Relaxed structures from a DFT study of the aqueous equilibrium [TiO(H2O)5]²⁺ + NH2OH ⇌ [Ti(NH2O)(OH)(H2O)4]²⁺ + H2O; ligand, in any protonation state: hydroxylamine

They can include metastable forms and fragments. Learned potentials proposed many of the starting structures.

A dissolved species (11 H, 1 N, 6 O and 1 Ti atoms, charge +2, singlet), relaxed in B3LYP-D4 in a continuum of water:
19
pbc="F F F"
Ti -0.204 0.387 0.052
N -1.205 0.364 1.845
O -0.133 1.217 1.741
H -1.053 -0.383 2.534
H -2.097 0.856 1.975
O 1.592 1.468 -0.056
O -1.487 -1.225 -0.418
O 0.987 -1.242 0.749
O 0.534 -0.252 -1.873
O -1.257 1.541 -0.815
H 2.269 1.251 -0.719
H 2.054 1.733 0.757
H -1.261 -1.728 -1.22
H -1.775 -1.868 0.251
H 1.926 -1.092 0.951
H 0.917 -2.127 0.353
H 1.364 -0.757 -1.905
H 0.596 0.426 -2.568
H -1.767 1.43 -1.635

A dissolved species (13 H, 1 N, 7 O and 1 Ti atoms, charge +2, singlet), relaxed in B3LYP-D4 in a continuum of water:
22
pbc="F F F"
Ti 0.086 -0.111 -0.427
N -1.1 2.566 -0.17
O -1.206 1.267 0.285
H -0.132 2.913 -0.04
H -1.338 2.636 -1.174
O 1.345 1.534 0.381
O 0.226 -2.209 -1.133
O -1.947 -0.936 -0.535
O 0.235 0.459 -1.949
O 0.055 -0.916 1.712
O 2.158 -0.848 -0.201
H -1.745 3.173 0.358
H 1.499 1.504 1.341
H 2.218 1.659 -0.028
H -0.012 -2.906 -0.498
H -0.283 -2.402 -1.939
H -2.138 -1.839 -0.233
H -2.577 -0.344 -0.09
H -0.796 -1.001 2.17
H 0.57 -1.702 1.954
H 2.262 -1.787 -0.425
H 2.619 -0.709 0.642

A dissolved species (11 H, 1 N, 6 O and 1 Ti atoms, charge +2, singlet), relaxed in B3LYP-D4 in a continuum of water:
19
pbc="F F F"
Ti 0.512 0.362 -0.834
N -1.777 1.417 0.729
O -0.909 1.582 -0.339
H -2.751 1.39 0.388
H -1.562 0.529 1.234
O 1.804 -1.259 -0.844
O -0.905 -0.906 -1.771
O -0.351 -0.903 1.127
O 1.73 1.148 0.715
O 1.121 1.139 -2.124
H -1.686 2.212 1.382
H 1.744 -2.028 -0.253
H 2.466 -1.443 -1.53
H -0.729 -1.862 -1.794
H -1.84 -0.8 -1.525
H -0.759 -1.77 0.972
H 0.229 -1.015 1.897
H 2.368 0.553 1.145
H 1.297 1.653 1.425

A dissolved species (13 H, 1 N, 7 O and 1 Ti atoms, charge +2, singlet), relaxed in B3LYP-D4 in a continuum of water:
22
pbc="F F F"
Ti 0.04 -0.173 0.235
N 0.24 -2.222 0.143
O 1.397 -1.482 0.169
H 0.116 -2.734 -0.737
H 0.127 -2.808 0.978
O -0.565 -0.586 -1.831
O -0.694 1.833 0.09
O 1.7 0.846 1.393
O -0.49 -0.288 1.989
O 1.367 0.88 -1.262
O -2.165 -0.607 0.163
H -0.361 0.107 -2.481
H -1.447 -0.933 -2.04
H -0.815 2.23 -0.79
H -1.506 2.023 0.59
H 2.591 0.726 1.024
H 1.581 1.808 1.476
H 0.218 -0.124 2.634
H 2.125 0.339 -1.538
H 1.741 1.736 -0.994
H -2.501 -0.641 1.075
H -2.698 0.07 -0.286

A dissolved species with 12 outer waters (35 H, 1 N, 18 O and 1 Ti atoms, charge +2, singlet), relaxed in B3LYP-D4 in a continuum of water:
55
pbc="F F F"
Ti -1.127 1.057 0.56
N -1.871 1.345 2.464
O -0.79 2.122 2.103
H -1.662 0.724 3.268
H -2.723 1.901 2.6
O 0.613 2.056 0.043
O -2.516 -0.547 0.625
O 0.282 -0.48 1.218
O -0.653 0.03 -1.314
O -2.235 2.104 -0.328
H 0.978 2.181 -0.871
H 1.332 2.188 0.722
H -2.473 -1.161 -0.125
H -2.556 -1.111 1.448
H 1.041 -0.533 0.581
H -0.041 -1.421 1.266
H 0.31 -0.231 -1.31
H -0.772 0.548 -2.152
H -2.609 2.26 -1.247
O 2.434 2.33 1.977
H 2.206 1.613 2.614
H 3.344 2.143 1.701
O 1.877 -0.765 -0.92
H 1.951 -1.703 -1.222
H 2.593 -0.256 -1.359
O 3.747 0.787 -2.274
H 4.522 1.113 -1.787
H 4.104 0.401 -3.09
O 1.511 0.199 3.575
H 1.106 -0.132 2.738
H 2.212 -0.435 3.788
O 1.607 2.485 -2.42
H 2.429 1.938 -2.461
H 1.888 3.402 -2.562
O -3.038 2.572 -2.786
H -2.228 2.217 -3.224
H -3.765 2.008 -3.091
O -1.008 -2.806 -1.53
H -1.027 -1.832 -1.64
H -1.761 -3.153 -2.032
O -0.453 -3.079 1.14
H 0.27 -3.712 1.262
H -0.705 -3.122 0.186
O 1.702 -3.384 -1.695
H 2.009 -3.578 -2.594
H 0.723 -3.314 -1.767
O -1.094 -0.434 4.644
H -0.152 -0.327 4.399
H -1.438 -1.157 4.077
O -2.359 -2.122 2.776
H -1.711 -2.7 2.306
H -3.103 -2.691 3.025
O -0.648 1.505 -3.579
H 0.209 1.925 -3.316
H -0.479 1.035 -4.41

A dissolved species with 12 outer waters (35 H, 1 N, 18 O and 1 Ti atoms, charge +2, singlet), relaxed in B3LYP-D4 in a continuum of water:
55
pbc="F F F"
Ti -0.699 1.365 0.771
N -1.675 1.694 2.553
O -0.428 2.265 2.425
H -1.719 0.965 3.292
H -2.421 2.395 2.619
O 1.177 2.128 0.536
O -2.379 0.109 0.416
O 0.053 -0.391 1.59
O -0.102 0.45 -1.073
O -1.587 2.67 -0.187
H 1.691 2.192 -0.325
H 1.619 2.699 1.221
H -2.31 -0.454 -0.399
H -2.617 -0.527 1.135
H 1.043 -0.416 1.73
H -0.206 -1.267 1.179
H 0.749 -0.075 -1.053
H -0.033 1.103 -1.804
H -2.473 2.519 -0.553
O 2.164 -0.944 -0.949
H 2.06 -1.921 -0.989
H 2.789 -0.674 -1.658
O -1.925 -0.468 4.455
H -2.18 -1.094 3.739
H -1.08 -0.801 4.792
O 2.708 -0.54 1.686
H 2.687 -0.634 0.701
H 3.099 0.331 1.85
O -0.689 -2.708 0.497
H 0.125 -3.155 0.174
H -1.171 -2.435 -0.318
O 3.785 0.251 -2.82
H 4.748 0.226 -2.704
H 3.64 0.085 -3.765
O -2.734 -1.904 2.235
H -2.066 -2.459 1.781
H -3.549 -2.43 2.257
O 1.674 -3.662 -0.651
H 2.334 -4.113 -0.1
H 1.542 -4.248 -1.413
O -0.162 2.711 -2.65
H -0.73 2.98 -1.897
H -0.697 2.827 -3.449
O 2.459 2.495 -1.732
H 2.918 1.724 -2.131
H 1.654 2.633 -2.274
O -2.044 -1.606 -1.638
H -1.401 -1.105 -2.165
H -2.733 -1.951 -2.258
O -4.008 -2.621 -3.236
H -4.691 -1.968 -3.46
H -3.703 -2.957 -4.093
O 2.374 3.682 2.346
H 3.26 3.373 2.596
H 1.864 3.659 3.172
